Relaxed surfaces of La6SbBr8 (R-3)

Miller indices refer to the conventional cell with roughly a = 7.5 Å, c = 32.5 Å. A slab's termination, or an adsorbate's site, needn't be the most stable one. Unless it was free, the lattice is the bulk crystal's, which may come from another functional.

A (0001) slab (16 Br, 12 La and 2 Sb atoms), relaxed in r2SCAN+rVV10 with the first 12 atoms held:
30
Lattice="7.4464 0 0 -3.7232 6.4487 0 0 0 32.9694" pbc="T T F"
La -1.27 2.216 13.168
La 2.439 4.241 13.168
La -1.169 6.44 13.168
Br 5.034 0.009 14.994
Br 1.214 2.085 14.994
Br 4.921 4.355 14.994
Br -1.214 2.214 17.976
Br 2.413 4.29 17.976
Br -1.198 6.393 17.976
La 5.008 0.058 19.801
La 1.27 2.083 19.801
La 4.892 4.308 19.801
Br -1.202 2.09 7.814
Br 2.514 4.363 7.814
Br -1.312 6.445 7.814
La 4.885 0.005 9.651
La 1.285 2.216 9.651
La 5 4.228 9.651
Sb 0 0 11.405
Br 3.723 2.15 11.421
Br 0 4.299 11.403
Br 3.723 2.15 21.549
Br 0 0 21.566
Sb 0 4.299 21.565
La 2.447 0.071 23.318
La 6.161 2.083 23.318
La 2.561 4.294 23.318
Br 1.202 2.209 25.156
Br -2.411 4.303 25.156
Br 1.209 6.385 25.156
